Relaxed structures from a DFT study of acetylacetone (enol) adsorbed on bare α-quartz SiO2(0001), closed by siloxane bridges

They can include metastable forms and reference structures, such as a clean host or a free molecule. Learned potentials proposed many of the starting structures, and made any amorphous part.

A slab (C5H22O79Si35), relaxed in r2SCAN+rVV10 with the first 56 atoms held:
141
Lattice="12.8783 0 0 -6.4392 11.153 0 0 0 29" pbc="T T F"
O 4.898 0.035 5
H 0.004 0.703 5.009
O 0.299 1.628 5
H 8.283 2.296 5.009
O 8.578 3.221 5
H 3.683 3.89 5.009
O 3.978 4.815 5
H -0.916 5.483 5.009
O -0.621 6.408 5
H 7.363 7.076 5.009
O 7.658 8.001 5
H 2.764 8.669 5.009
O 3.058 9.595 5
H -1.836 10.263 5.009
H 6.634 0.006 5.192
H 2.035 1.599 5.192
H 10.314 3.192 5.192
H 5.714 4.786 5.192
H 1.115 6.379 5.192
H -3.485 7.972 5.192
H 4.794 9.565 5.192
O 7.541 0.274 5.441
O 2.942 1.867 5.441
O -1.658 3.46 5.441
O 6.621 5.053 5.441
O 2.022 6.647 5.441
O -2.578 8.24 5.441
O 5.701 9.833 5.441
Si 4.106 0.968 6.098
Si -0.493 2.562 6.098
Si 7.786 4.155 6.098
Si 3.187 5.748 6.098
Si -1.413 7.341 6.098
Si 6.866 8.935 6.098
Si 2.267 10.528 6.098
O 9.677 0.513 6.697
O 5.077 2.107 6.697
O 0.478 3.7 6.697
O 8.757 5.293 6.697
O 4.157 6.887 6.697
O -0.442 8.48 6.697
O -5.042 10.073 6.697
O -0.869 1.538 7.291
O 7.41 3.131 7.291
O 2.81 4.724 7.291
O -1.789 6.317 7.291
O 6.49 7.911 7.291
O 1.891 9.504 7.291
O -2.709 11.097 7.291
Si 10.744 0.739 7.89
Si 6.144 2.333 7.89
Si 1.545 3.926 7.89
Si -3.054 5.519 7.89
Si 5.224 7.113 7.89
Si 0.625 8.706 7.89
Si -3.974 10.299 7.89
O 6.544 0.881 8.459
O 1.948 2.472 8.453
O 10.224 4.066 8.456
O 5.624 5.661 8.459
O 1.021 7.253 8.457
O -3.579 8.844 8.453
O 4.708 10.441 8.456
O 10.153 1.573 9.134
O 5.555 3.169 9.134
O 0.955 4.76 9.134
O -3.642 6.353 9.136
O 4.633 7.948 9.133
O 0.035 9.543 9.133
O -4.562 11.132 9.135
Si 1.864 1.481 9.714
Si 10.141 3.074 9.717
Si 5.54 4.668 9.72
Si 0.942 6.261 9.721
Si -3.657 7.855 9.717
Si 4.622 9.448 9.717
Si 0.022 11.042 9.72
O 7.704 0.244 10.691
O 0.547 1.586 10.658
O 3.105 1.836 10.687
O 8.824 3.178 10.663
O -1.498 3.426 10.691
O 4.23 4.771 10.671
O 6.785 5.024 10.691
O -0.365 6.366 10.675
O 2.193 6.616 10.682
O 7.91 7.954 10.67
O -2.415 8.223 10.684
O 3.312 9.561 10.668
O 5.868 9.799 10.688
O -1.29 11.148 10.671
Si 7.831 0.318 12.306
Si 0.504 1.432 12.281
Si 3.231 1.912 12.302
Si 8.784 3.027 12.286
Si -1.365 3.507 12.307
Si 4.182 4.621 12.297
Si 6.907 5.098 12.305
Si -0.406 6.215 12.306
Si 2.314 6.696 12.298
Si 7.868 7.806 12.294
Si -2.285 8.284 12.299
Si 3.27 9.402 12.292
Si 5.993 9.877 12.303
Si -1.333 10.992 12.295
O 8.861 1.478 12.71
O 4.26 3.069 12.71
O -0.326 4.657 12.698
O 7.94 6.254 12.715
O 3.352 7.85 12.699
O -1.257 9.441 12.709
O -5.855 11.036 12.705
O -0.844 2.082 12.847
O -1.771 6.859 12.835
O 3.759 0.497 12.856
O 6.378 0.597 12.937
O 1.773 2.189 12.926
O 7.442 3.684 12.857
O 10.054 3.79 12.927
O 2.837 5.28 12.853
O 5.456 5.377 12.938
O 0.864 6.989 12.923
O 6.523 8.463 12.858
O -3.739 8.561 12.936
O 1.925 10.058 12.857
O 4.541 10.16 12.935
H 9.586 5.655 14.766
H 1.07 1.505 15.355
H 0.666 4.989 15.544
O -0.487 5.971 15.5
O 1.063 4.047 15.661
C -1.455 5.2 15.713
C -2.844 5.761 15.757
C 0.019 3.277 15.859
C -1.256 3.797 15.882
H -0.562 1.225 16.025
H 10.78 3.141 16.048
H -2.808 6.821 16.003
C 0.332 1.842 16.083
H 9.404 5.224 16.466
H 0.783 1.722 17.072

A slab (C5H22O79Si35), relaxed in r2SCAN+rVV10 with the first 56 atoms held:
141
Lattice="12.8783 0 0 -6.4392 11.153 0 0 0 29" pbc="T T F"
O 4.898 0.035 5
H 0.004 0.703 5.009
O 0.299 1.628 5
H 8.283 2.296 5.009
O 8.578 3.221 5
H 3.683 3.89 5.009
O 3.978 4.815 5
H -0.916 5.483 5.009
O -0.621 6.408 5
H 7.363 7.076 5.009
O 7.658 8.001 5
H 2.764 8.669 5.009
O 3.058 9.595 5
H -1.836 10.263 5.009
H 6.634 0.006 5.192
H 2.035 1.599 5.192
H 10.314 3.192 5.192
H 5.714 4.786 5.192
H 1.115 6.379 5.192
H -3.485 7.972 5.192
H 4.794 9.565 5.192
O 7.541 0.274 5.441
O 2.942 1.867 5.441
O -1.658 3.46 5.441
O 6.621 5.053 5.441
O 2.022 6.647 5.441
O -2.578 8.24 5.441
O 5.701 9.833 5.441
Si 4.106 0.968 6.098
Si -0.493 2.562 6.098
Si 7.786 4.155 6.098
Si 3.187 5.748 6.098
Si -1.413 7.341 6.098
Si 6.866 8.935 6.098
Si 2.267 10.528 6.098
O 9.677 0.513 6.697
O 5.077 2.107 6.697
O 0.478 3.7 6.697
O 8.757 5.293 6.697
O 4.157 6.887 6.697
O -0.442 8.48 6.697
O -5.042 10.073 6.697
O -0.869 1.538 7.291
O 7.41 3.131 7.291
O 2.81 4.724 7.291
O -1.789 6.317 7.291
O 6.49 7.911 7.291
O 1.891 9.504 7.291
O -2.709 11.097 7.291
Si 10.744 0.739 7.89
Si 6.144 2.333 7.89
Si 1.545 3.926 7.89
Si -3.054 5.519 7.89
Si 5.224 7.113 7.89
Si 0.625 8.706 7.89
Si -3.974 10.299 7.89
O 6.548 0.881 8.456
O 1.943 2.474 8.459
O 10.223 4.065 8.455
O 5.621 5.661 8.46
O 1.027 7.254 8.455
O -3.577 8.845 8.454
O 4.704 10.44 8.458
O 10.15 1.572 9.133
O 5.552 3.167 9.133
O 0.956 4.761 9.134
O -3.642 6.354 9.135
O 4.634 7.949 9.134
O 0.036 9.542 9.135
O -4.563 11.134 9.135
Si 1.862 1.481 9.72
Si 10.139 3.073 9.715
Si 5.539 4.667 9.721
Si 0.943 6.261 9.716
Si -3.659 7.856 9.719
Si 4.621 9.448 9.72
Si 0.024 11.042 9.718
O 5.152 0.003 10.667
O 7.707 0.242 10.69
O 0.55 1.584 10.672
O 3.104 1.838 10.692
O 8.828 3.179 10.666
O -1.492 3.423 10.683
O 4.226 4.77 10.671
O 6.781 5.018 10.693
O -0.369 6.364 10.663
O 2.188 6.617 10.687
O 7.903 7.96 10.664
O -2.419 8.22 10.689
O 3.308 9.55 10.671
O 5.862 9.807 10.691
Si 7.832 0.322 12.304
Si 0.508 1.43 12.296
Si 3.232 1.909 12.307
Si 8.785 3.03 12.291
Si -1.366 3.503 12.297
Si 4.186 4.619 12.296
Si 6.911 5.099 12.309
Si -0.419 6.21 12.288
Si 2.309 6.69 12.301
Si 7.865 7.805 12.291
Si -2.293 8.288 12.308
Si 3.267 9.399 12.294
Si 5.991 9.875 12.306
Si -1.331 10.991 12.291
O 8.863 1.478 12.71
O 4.26 3.068 12.714
O -0.333 4.658 12.702
O 7.945 6.255 12.7
O 3.334 7.849 12.715
O -1.244 9.437 12.692
O -5.859 11.033 12.714
O -1.774 6.858 12.828
O 3.761 0.492 12.854
O 6.378 0.594 12.938
O -0.838 2.09 12.858
O 1.778 2.187 12.94
O 7.439 3.681 12.856
O 10.06 3.786 12.927
O 2.838 5.276 12.857
O 5.456 5.377 12.938
O 0.853 6.972 12.928
O 6.515 8.457 12.852
O -3.748 8.574 12.928
O 1.921 10.059 12.86
O 4.536 10.155 12.938
H 0.43 8.969 14.83
H -2.728 7.467 15.511
O -2.017 8.215 15.508
H -1.18 3.534 15.604
O -3.175 6.037 15.633
C -0.883 7.586 15.744
H 9.917 3.537 15.759
C 0.314 8.461 15.79
C -2.077 5.477 15.854
C -0.858 6.223 15.913
H 1.216 7.893 16.006
C -2.037 3.996 16.098
H 0.081 5.722 16.102
H 0.175 9.232 16.552
H -1.924 3.816 17.17

A slab (C5H22O79Si35), relaxed in r2SCAN+rVV10 with the first 56 atoms held:
141
Lattice="12.8783 0 0 -6.4392 11.153 0 0 0 29" pbc="T T F"
O 4.898 0.035 5
H 0.004 0.703 5.009
O 0.299 1.628 5
H 8.283 2.296 5.009
O 8.578 3.221 5
H 3.683 3.89 5.009
O 3.978 4.815 5
H -0.916 5.483 5.009
O -0.621 6.408 5
H 7.363 7.076 5.009
O 7.658 8.001 5
H 2.764 8.669 5.009
O 3.058 9.595 5
H -1.836 10.263 5.009
H 6.634 0.006 5.192
H 2.035 1.599 5.192
H 10.314 3.192 5.192
H 5.714 4.786 5.192
H 1.115 6.379 5.192
H -3.485 7.972 5.192
H 4.794 9.565 5.192
O 7.541 0.274 5.441
O 2.942 1.867 5.441
O -1.658 3.46 5.441
O 6.621 5.053 5.441
O 2.022 6.647 5.441
O -2.578 8.24 5.441
O 5.701 9.833 5.441
Si 4.106 0.968 6.098
Si -0.493 2.562 6.098
Si 7.786 4.155 6.098
Si 3.187 5.748 6.098
Si -1.413 7.341 6.098
Si 6.866 8.935 6.098
Si 2.267 10.528 6.098
O 9.677 0.513 6.697
O 5.077 2.107 6.697
O 0.478 3.7 6.697
O 8.757 5.293 6.697
O 4.157 6.887 6.697
O -0.442 8.48 6.697
O -5.042 10.073 6.697
O -0.869 1.538 7.291
O 7.41 3.131 7.291
O 2.81 4.724 7.291
O -1.789 6.317 7.291
O 6.49 7.911 7.291
O 1.891 9.504 7.291
O -2.709 11.097 7.291
Si 10.744 0.739 7.89
Si 6.144 2.333 7.89
Si 1.545 3.926 7.89
Si -3.054 5.519 7.89
Si 5.224 7.113 7.89
Si 0.625 8.706 7.89
Si -3.974 10.299 7.89
O 6.537 0.877 8.452
O 1.948 2.476 8.461
O 10.227 4.066 8.451
O 5.624 5.66 8.458
O 1.023 7.253 8.457
O -3.574 8.847 8.46
O 4.71 10.44 8.452
O 10.154 1.573 9.134
O 5.558 3.168 9.136
O 0.946 4.76 9.13
O -3.64 6.354 9.136
O 4.634 7.947 9.133
O 0.037 9.541 9.136
O -4.566 11.136 9.133
Si 1.862 1.481 9.721
Si 10.143 3.075 9.713
Si 5.542 4.668 9.72
Si 0.937 6.259 9.717
Si -3.656 7.854 9.722
Si 4.624 9.448 9.715
Si 0.021 11.042 9.717
O 7.702 0.262 10.681
O 0.55 1.591 10.671
O 3.106 1.829 10.694
O 8.829 3.188 10.659
O -1.492 3.432 10.684
O 4.23 4.771 10.671
O 6.785 5.025 10.692
O -0.374 6.369 10.669
O 2.181 6.605 10.687
O 7.911 7.957 10.672
O -2.413 8.212 10.694
O 3.305 9.555 10.653
O 5.868 9.798 10.686
O -1.287 11.141 10.674
Si 7.836 0.322 12.296
Si 0.507 1.431 12.297
Si 3.231 1.909 12.308
Si 8.788 3.029 12.282
Si -1.365 3.507 12.298
Si 4.186 4.618 12.296
Si 6.911 5.099 12.307
Si -0.411 6.217 12.293
Si 2.315 6.689 12.301
Si 7.862 7.809 12.298
Si -2.29 8.287 12.309
Si 3.267 9.395 12.279
Si 5.988 9.881 12.303
Si -1.328 10.993 12.298
O 8.871 1.478 12.695
O 4.263 3.066 12.711
O -0.336 4.665 12.708
O 7.94 6.257 12.714
O 3.353 7.843 12.685
O -1.257 9.442 12.719
O -5.852 11.032 12.7
O 1.908 10.044 12.821
O 3.766 0.496 12.863
O 6.385 0.595 12.94
O -0.84 2.092 12.854
O 1.778 2.189 12.939
O 7.444 3.682 12.854
O 10.058 3.789 12.927
O 2.838 5.272 12.856
O 5.457 5.373 12.939
O -1.755 6.873 12.861
O 0.861 6.975 12.934
O 6.514 8.463 12.856
O -3.743 8.564 12.939
O 4.529 10.168 12.911
H 0.675 9.097 14.971
H -1.212 2.518 15.645
H 9.928 2.942 15.588
O 3.195 9.344 15.631
H 4.068 9.89 15.631
O 11.294 0.027 15.73
C 2.248 10.242 15.808
C 8.994 0.423 15.923
C 10.36 0.847 15.877
C 0.871 9.691 15.866
H 0.129 10.482 15.949
H 8.202 1.146 16.057
C 10.68 2.303 16.052
H 0.784 9.022 16.725
H 10.691 2.533 17.122

A slab (C5H22O79Si35), relaxed in r2SCAN+rVV10 with the first 56 atoms held:
141
Lattice="12.8783 0 0 -6.4392 11.153 0 0 0 29" pbc="T T F"
O 4.898 0.035 5
H 0.004 0.703 5.009
O 0.299 1.628 5
H 8.283 2.296 5.009
O 8.578 3.221 5
H 3.683 3.89 5.009
O 3.978 4.815 5
H -0.916 5.483 5.009
O -0.621 6.408 5
H 7.363 7.076 5.009
O 7.658 8.001 5
H 2.764 8.669 5.009
O 3.058 9.595 5
H -1.836 10.263 5.009
H 6.634 0.006 5.192
H 2.035 1.599 5.192
H 10.314 3.192 5.192
H 5.714 4.786 5.192
H 1.115 6.379 5.192
H -3.485 7.972 5.192
H 4.794 9.565 5.192
O 7.541 0.274 5.441
O 2.942 1.867 5.441
O -1.658 3.46 5.441
O 6.621 5.053 5.441
O 2.022 6.647 5.441
O -2.578 8.24 5.441
O 5.701 9.833 5.441
Si 4.106 0.968 6.098
Si -0.493 2.562 6.098
Si 7.786 4.155 6.098
Si 3.187 5.748 6.098
Si -1.413 7.341 6.098
Si 6.866 8.935 6.098
Si 2.267 10.528 6.098
O 9.677 0.513 6.697
O 5.077 2.107 6.697
O 0.478 3.7 6.697
O 8.757 5.293 6.697
O 4.157 6.887 6.697
O -0.442 8.48 6.697
O -5.042 10.073 6.697
O -0.869 1.538 7.291
O 7.41 3.131 7.291
O 2.81 4.724 7.291
O -1.789 6.317 7.291
O 6.49 7.911 7.291
O 1.891 9.504 7.291
O -2.709 11.097 7.291
Si 10.744 0.739 7.89
Si 6.144 2.333 7.89
Si 1.545 3.926 7.89
Si -3.054 5.519 7.89
Si 5.224 7.113 7.89
Si 0.625 8.706 7.89
Si -3.974 10.299 7.89
O 6.544 0.882 8.462
O 1.95 2.474 8.453
O 10.217 4.063 8.453
O 5.627 5.663 8.462
O 1.027 7.253 8.453
O -3.574 8.846 8.458
O 4.702 10.439 8.457
O 10.156 1.574 9.136
O 5.552 3.17 9.132
O 0.955 4.761 9.135
O -3.641 6.354 9.136
O 4.625 7.947 9.13
O 0.038 9.541 9.136
O -4.564 11.133 9.132
Si 1.864 1.481 9.715
Si 10.14 3.075 9.717
Si 5.541 4.668 9.722
Si 0.944 6.262 9.714
Si -3.656 7.854 9.72
Si 4.616 9.445 9.717
Si 0.022 11.041 9.723
O 7.705 0.245 10.695
O 0.545 1.588 10.652
O 3.107 1.831 10.686
O 8.831 3.175 10.674
O -1.496 3.449 10.682
O 4.23 4.779 10.672
O 6.786 5.016 10.694
O -0.37 6.374 10.661
O 2.187 6.619 10.686
O 7.91 7.956 10.671
O -2.414 8.211 10.693
O 3.305 9.555 10.669
O 5.861 9.791 10.687
O -1.289 11.143 10.673
Si 7.828 0.32 12.31
Si 0.506 1.427 12.278
Si 3.227 1.914 12.304
Si 8.79 3.026 12.299
Si -1.363 3.507 12.297
Si 4.186 4.617 12.298
Si 6.91 5.095 12.309
Si -0.411 6.215 12.284
Si 2.315 6.693 12.3
Si 7.866 7.804 12.296
Si -2.288 8.286 12.308
Si 3.269 9.403 12.294
Si 5.995 9.875 12.301
Si -1.338 10.995 12.299
O 8.861 1.475 12.72
O 4.266 3.066 12.7
O -0.329 4.663 12.697
O 7.942 6.252 12.712
O 3.343 7.851 12.71
O -1.26 9.443 12.715
O -5.845 11.029 12.684
O -0.852 2.076 12.821
O 3.754 0.497 12.857
O 6.375 0.597 12.941
O 1.767 2.203 12.91
O 7.446 3.683 12.863
O 10.064 3.781 12.941
O 2.839 5.278 12.855
O 5.457 5.375 12.94
O -1.755 6.868 12.856
O 0.858 6.974 12.929
O 6.518 8.458 12.856
O -3.742 8.559 12.94
O 1.924 10.059 12.862
O 4.541 10.162 12.934
H 10.803 1.145 14.981
H 0.888 6.08 15.513
O 0.45 1.344 15.628
H 1.334 1.871 15.629
O 2.15 3.146 15.73
H 2.602 5.615 15.725
C -0.477 2.263 15.809
C 11.013 1.739 15.872
C -0.142 3.589 15.925
C 1.233 3.985 15.879
H 10.287 2.545 15.953
H -0.918 4.329 16.063
C 1.581 5.434 16.054
H 10.914 1.076 16.735
H 1.503 5.692 17.114
